Relaxed point defects in ThPtIn (P-62m)

Each is one defect in a periodic cell, named by the atoms that it adds and removes. Nearby atoms may have rearranged, and its site needn't be the most stable one. Unless it was free, the lattice is the bulk crystal's, which may come from another functional.

One interstitial H atom (HIn6Pt6Th6), relaxed in r2SCAN with the lattice free:
19
Lattice="3.8052 6.5909 0 3.8052 -6.5909 0 0 0 -8.4411" pbc="T T T"
Pt 0.039 -0.049 -8.437
H 3.844 2.148 -8.149
Pt 3.844 -2.246 -6.332
In 0.984 -1.686 -6.323
In 5.759 -0.049 -6.323
In 0.984 1.588 -6.323
Pt 3.844 2.148 -6.289
Pt 0.039 -0.049 -4.221
Th 3.184 -0.03 -4.213
Th 6.061 2.666 -4.213
Th 2.288 3.809 -4.213
Pt 3.844 -2.246 -2.109
In 0.977 -1.683 -2.114
In 5.765 -0.044 -2.114
In 0.985 1.581 -2.114
Pt 3.844 2.148 -2.126
Th 2.33 -3.928 -0.013
Th 3.145 -0.093 -0.013
Th 2.253 3.875 -0.013
